Relaxed structures: Im-3m Fe(100) on Pm-3m TaIr3(100)

2 cells of Fe(100) on 1 of TaIr3(100), with [011] along [010]; the film is strained by −3.8% and −3.8% in the plane and +4.1% along its normal. The learned potential PET-MAD placed the film on the substrate, for up to three pairs of terminations. DFT then relaxed up to 6 Å on each side of the interface, with the rest of the substrate held and the rest of the film rigid, and the same atoms of each slab alone.

The interface (Fe18Ir9Ta3), relaxed in r2SCAN+rVV10:
30
Lattice="3.886 0 0 0 3.886 0 0 0 38.4" pbc="T T F"
Ir 1.945 1.939 7.535
Ta 0.005 3.884 7.54
Ir 0.002 1.939 9.418
Ir 1.945 3.885 9.418
Ir 1.942 1.942 11.379
Ta 0.001 3.885 11.425
Ir 0 1.942 13.32
Ir 1.943 3.885 13.32
Ir 1.943 1.942 15.26
Ta 0 3.885 15.327
Ir 0 1.942 17.212
Ir 1.943 3.885 17.212
Fe 1.943 1.942 18.91
Fe 0 3.885 18.933
Fe 0.001 1.942 20.451
Fe 1.944 3.885 20.451
Fe 0.001 3.885 21.944
Fe 1.944 1.942 21.95
Fe 0.001 1.942 23.457
Fe 1.944 3.885 23.457
Fe 1.944 1.942 24.958
Fe 0.001 3.885 24.958
Fe 0.001 1.942 26.445
Fe 1.944 3.885 26.445
Fe 1.944 1.942 27.931
Fe 0.001 3.885 27.931
Fe 0.001 1.942 29.418
Fe 1.944 3.885 29.418
Fe 1.944 1.942 30.904
Fe 0.001 3.885 30.904

The strained slab of Im-3m Fe(100) alone (Fe18), relaxed in r2SCAN+rVV10:
18
Lattice="3.886 0 0 0 3.886 0 0 0 25.6" pbc="T T F"
Fe 1.946 1.942 6.834
Fe 0.003 3.885 6.834
Fe 1.945 0 8.307
Fe 0.002 1.943 8.307
Fe 0.002 0 9.81
Fe 1.945 1.943 9.81
Fe 1.945 0 11.312
Fe 0.002 1.943 11.312
Fe 0.002 0 12.8
Fe 1.945 1.943 12.8
Fe 1.945 0 14.286
Fe 0.002 1.943 14.286
Fe 0.002 0 15.773
Fe 1.945 1.943 15.773
Fe 1.945 0 17.259
Fe 0.002 1.943 17.259
Fe 0.002 0 18.746
Fe 1.945 1.943 18.746

The interface (Fe18Ir9Ta3), relaxed in r2SCAN+rVV10:
30
Lattice="3.886 0 0 0 3.886 0 0 0 38.4" pbc="T T F"
Ir 0.003 1.944 7.508
Ir 1.947 3.883 7.508
Ta 0.002 0.001 9.295
Ir 1.942 1.941 9.337
Ir 1.943 0 11.309
Ir 0 1.941 11.309
Ir 1.943 1.942 13.245
Ta 0 3.885 13.206
Ir 0 1.942 15.194
Ir 1.943 3.885 15.194
Ta 0 3.885 17.045
Ir 1.943 1.942 17.196
Fe 0.001 1.942 18.959
Fe 1.944 3.885 18.959
Fe 0.001 3.884 20.43
Fe 1.944 1.941 20.467
Fe 0.002 1.941 21.953
Fe 1.945 3.884 21.953
Fe 1.945 1.941 23.463
Fe 0.002 3.884 23.462
Fe 0.002 1.941 24.945
Fe 1.945 3.884 24.945
Fe 1.945 1.941 26.431
Fe 0.002 3.884 26.431
Fe 0.002 1.941 27.918
Fe 1.945 3.884 27.918
Fe 1.945 1.941 29.404
Fe 0.002 3.884 29.404
Fe 0.002 1.941 30.89
Fe 1.945 3.884 30.89
